Computed properties of Ni2SnAs (Pmmn)

The starting structure is a guess, made by putting other elements into another crystal's structure, and relaxing or resizing it with learned potentials.

Structure relaxed by r2SCAN in our DFT code. Also run on that structure: the hybrid HSE06 (our DFT code). Relaxed separately: PBEsol (our DFT code) and the machine-learned potential MACE-MPA-0.

Computing times, on virtual CPUs of a shared AMD EPYC server
Method | k-points | One run
r2SCAN (our DFT code) | 9×7×5 | 68 s on 1 CPU
r2SCAN (VASP) | 9×7×5 | not given
PBEsol (our DFT code) | 9×7×5 | 37 s on 1 CPU
mBEEF (VASP) | 9×7×5 | not given
r2SCAN+rVV10 (our DFT code) | 9×7×5 | 31 s on 1 CPU
HSE06 (our DFT code) | 9×7×5 | 44 s on 8 CPUs
MACE-MPA-0 | n/a | under 1 s on 1 CPU
PBEsol+DMFT (w2dynamics) | 10×8×6 | not given
One run is the wall time to compute the 8-atom cell from scratch, at fixed geometry with those k-points, plus any analysis of its bands, orbitals and charges, which differs between methods. DMFT's k-points and times are for primitive cells, which can have fewer atoms, and one run covers its bands and all the iterations of its loop.

The properties listed below are for a state with no moment on Ni. HSE06 tends to make a metal's bands too wide and its moments too large, so a GGA is often nearer to measurement. The density of states is a broadened average over interpolated bands, and can be 20% or more from the value at the Fermi level itself.

Property | r2SCAN | HSE06 | PBEsol | MACE-MPA-0
Formation energy (eV/atom) | −0.288 | n/a | −0.350 | −0.306
Volume per atom (Å³) | 15.40 | n/a | 15.17 | 15.86
Bulk modulus (GPa) | n/a | n/a | 142 | 118
Density of states at E_F (states/eV per atom) | 0.52 | 0.34 | 0.55 | n/a
Shear modulus (GPa) | n/a | n/a | 51 | 50
Debye temperature from elasticity (K) | n/a | n/a | 330 | 327
Highest phonon at Γ (cm⁻¹) | n/a | n/a | 298 | 274

It has no band gap in r2SCAN. It has none in HSE06 either. Dynamical mean-field theory (PBEsol+DMFT in w2dynamics; U = 8.5 eV and J = 0.93 eV on Ni d; a static U of 2 eV on As p) describes the paramagnet at 600 K. Such results depend on U and J, and some true Mott insulators stay metals. The paramagnet is a Fermi liquid. It has a mass enhancement of 1.2 and no large unscreened d moment.

At 0 K, PBEsol finds no imaginary vibration at the zone centre.

The crystal is orthorhombic, Pmmn (No. 59, origin choice 1), with a = 3.737 Å, b = 5.067 Å, c = 6.509 Å. Its sites are Ni 4e (0, 0.247, 0.220); As 2b (1/2, 0, 0.088); Sn 2a (0, 0, 0.579).